Relaxed structures from a DFT study of the aqueous cleavage of the Si-O bond of Si(CH3)3-OSi(CH3)3 by OH⁻; 3 further explicit waters

They can include metastable forms and fragments. Learned potentials proposed many of the starting structures.

The reactants' complex (6 C, 25 H, 5 O and 2 Si atoms, charge -1, singlet), relaxed in B3LYP-D4 in a continuum of water:
38
pbc="F F F"
C -2.526 0.863 -1.395
Si -1.556 0.489 0.156
C -1.022 2.064 0.995
C -2.554 -0.574 1.319
O -0.163 -0.353 -0.259
Si 0.217 -1.588 -1.331
C 1.815 -2.344 -0.741
C 0.423 -0.84 -3.027
C -1.155 -2.852 -1.327
O 1.859 3.693 3.156
O 1.237 -0.617 2.331
O 2.793 1.5 2.139
O 2.165 1.45 -0.422
H -1.931 1.466 -2.1
H -2.836 -0.06 -1.909
H -3.436 1.433 -1.142
H -1.909 2.631 1.324
H -0.441 2.706 0.313
H -0.402 1.856 1.881
H -2.868 -1.51 0.831
H -3.461 -0.038 1.646
H -1.969 -0.833 2.216
H 2.613 -1.588 -0.672
H 1.695 -2.81 0.25
H 2.145 -3.125 -1.447
H -0.517 -0.382 -3.375
H 1.203 -0.062 -3.024
H 0.717 -1.614 -3.756
H -1.301 -3.277 -0.321
H -0.908 -3.678 -2.014
H -2.11 -2.412 -1.657
H 2.253 2.841 2.754
H 1.862 0.176 2.287
H 0.789 -0.612 1.466
H 3.732 1.343 2.316
H 1.728 4.286 2.402
H 1.369 0.889 -0.41
H 2.45 1.482 0.547

The products' complex (6 C, 25 H, 5 O and 2 Si atoms, charge -1, singlet), relaxed in B3LYP-D4 in a continuum of water:
38
pbc="F F F"
C -1.109 -1.105 3.554
Si -1.284 -0.396 1.821
C -1.278 1.481 1.943
C -2.942 -0.935 1.117
O -0.058 -0.913 0.874
Si 0.831 1.138 -1.985
C 1.553 -0.176 -3.105
C -1.035 1.134 -2.12
C 1.527 2.812 -2.437
O 1.28 0.845 -0.409
O 3.587 -0.534 0.273
O 1.968 -2.209 1.861
O -0.569 -2.633 -1.041
H -0.161 -0.784 4.02
H -1.115 -2.208 3.533
H -1.934 -0.776 4.209
H -0.319 1.851 2.343
H -1.43 1.944 0.954
H -2.082 1.837 2.61
H -3.013 -2.035 1.06
H -3.777 -0.575 1.742
H -3.085 -0.536 0.098
H 2.654 -0.188 -3.042
H 1.186 -1.177 -2.827
H 1.275 0.008 -4.157
H -1.482 1.892 -1.456
H -1.35 1.354 -3.153
H -1.45 0.152 -1.84
H 1.103 3.605 -1.799
H 2.624 2.827 -2.318
H 1.299 3.061 -3.487
H 0.72 0.151 0.106
H 2.842 0.03 -0.042
H 3.134 -1.17 0.871
H 2.02 -1.999 2.804
H 1.149 -1.71 1.524
H -0.886 -2.107 -1.789
H -0.393 -1.957 -0.312

An intermediate (6 C, 25 H, 5 O and 2 Si atoms, charge -1, singlet), relaxed in B3LYP-D4 in a continuum of water:
38
pbc="F F F"
C 2.65 1.316 -1.956
Si 1.23 1.75 -0.807
C 1.764 3.206 0.252
C -0.242 2.292 -1.837
O 0.877 0.484 0.175
Si -0.298 -0.933 0.211
C -0.244 -1.275 -1.653
C -1.628 0.177 0.98
C 0.859 -1.975 1.293
O -2.308 -2.878 2.862
O -3.81 -1.898 -1.066
O -1.646 -2.409 0.352
O 1.619 0.999 2.727
H 3.536 1 -1.38
H 2.385 0.495 -2.643
H 2.939 2.188 -2.568
H 0.968 3.501 0.956
H 2.666 2.971 0.839
H 1.993 4.078 -0.384
H -0.606 1.487 -2.494
H -1.081 2.613 -1.197
H 0.041 3.148 -2.474
H -1.177 -0.928 -2.128
H -0.175 -2.359 -1.844
H 0.596 -0.788 -2.169
H -2.557 -0.336 1.265
H -1.218 0.675 1.874
H -1.883 0.981 0.269
H 0.825 -3.039 1.008
H 1.905 -1.637 1.243
H 0.54 -1.919 2.348
H -1.55 -2.576 3.383
H -2.976 -2.088 -0.531
H -3.501 -1.359 -1.808
H -2.043 -2.695 1.906
H -1.278 -3.234 0.005
H 1.341 0.801 1.791
H 1.484 0.165 3.2
